Relaxed point defects in BiVO4 (Pbcn)

Each is one defect in a periodic cell, named by the atoms that it adds and removes. Nearby atoms may have rearranged, and its site needn't be the most stable one. Unless it was free, the lattice is the bulk crystal's, which may come from another functional.

One O vacancy (Bi16O63V16, net moment 2 μB), relaxed in r2SCAN:
95
Lattice="0 0 10.6134 -10.0459 0 -15.9201 0 -11.9791 0" pbc="T T T"
Bi -9.987 -10.739 -14.534
O -8.748 -0.457 -13.713
O -9.184 -3.643 -13.047
V -9.857 -4.702 -11.974
Bi -9.938 -1.413 -11.903
O -8.577 -5.552 -11.185
O -8.718 -11.609 -11.028
O -8.155 -2.322 -10.43
O -9.243 -8.403 -10.319
Bi -7.395 -4.668 -9.407
V -9.945 -7.34 -9.26
V -7.446 -1.297 -9.306
Bi -9.967 -10.628 -9.234
O -8.635 -6.436 -8.489
O -8.769 -0.495 -8.423
O -6.689 -2.326 -8.223
O -5.783 -8.305 -8.119
O -9.306 -3.634 -7.781
O -8.28 -9.756 -7.629
O -6.28 -5.645 -7.622
O -6.196 -11.542 -7.513
Bi -7.374 -7.325 -6.727
V -4.882 -4.96 -6.674
Bi -9.986 -1.472 -6.711
V -7.461 -10.767 -6.574
V -9.932 -4.7 -6.642
Bi -4.962 -1.665 -6.578
O -8.515 -5.427 -5.858
O -8.706 -11.712 -5.736
O -3.653 -11.635 -5.699
O -5.698 -3.697 -5.636
O -6.78 -9.698 -5.441
O -6.064 -6.313 -5.095
O -8.171 -2.419 -5.095
O -4.178 -8.309 -5.002
O -6.209 -0.481 -4.933
Bi -7.267 -4.472 -4.277
Bi -4.963 -10.321 -4.012
V -7.458 -1.285 -4.047
V -4.939 -7.061 -3.866
O -8.549 -6.814 -3.335
O -3.484 -6.452 -3.058
O -3.718 -0.468 -3.092
O -6.654 -2.278 -2.956
O -5.74 -8.376 -2.924
O -4.154 -3.747 -2.484
O -8.184 -9.724 -2.372
O -3.203 -9.696 -2.399
O -5.975 -5.832 -2.387
O -6.17 -11.585 -2.207
Bi -7.286 -7.578 -1.501
V -4.868 -4.81 -1.402
Bi -4.967 -1.355 -1.438
V -7.429 -10.757 -1.28
V -2.444 -10.744 -1.319
Bi -2.297 -7.45 -1.311
O -3.692 -11.636 -0.446
O -3.576 -5.516 -0.406
O -5.749 -3.81 -0.393
O -6.673 -9.681 -0.234
O -1.669 -9.715 -0.243
O -0.658 -3.705 -0.246
O -0.842 -6.669 0.312
O -3.198 -2.42 0.317
O -4.132 -8.268 0.406
O -6.143 -6.42 0.402
O -6.187 -0.391 0.452
O -1.173 -0.441 0.482
Bi -4.956 -10.654 1.419
V -4.963 -7.254 1.418
Bi -2.668 -4.402 1.381
V -2.449 -1.288 1.354
V -0.197 -6.984 1.85
O -3.694 -0.416 2.211
O -0.679 -8.458 2.4
O -3.789 -6.328 2.375
O -1.713 -2.297 2.473
O -4.196 -3.712 2.824
O -3.243 -9.73 3.014
O -0.943 -5.775 2.971
O -1.113 -11.567 3.11
V -2.436 -10.776 4.054
Bi -2.604 -7.602 4.287
O -3.526 -5.574 4.951
O -0.651 -3.736 5.026
O -1.722 -9.686 5.15
O -3.2 -2.36 5.523
O -1.166 -0.414 5.733
O -1.153 -6.481 5.765
V -2.472 -1.276 6.597
Bi -2.334 -4.623 6.663
O -1.688 -2.286 7.688
O -0.647 -8.34 7.815
O -1.162 -11.6 8.416
O -1.115 -5.657 8.431
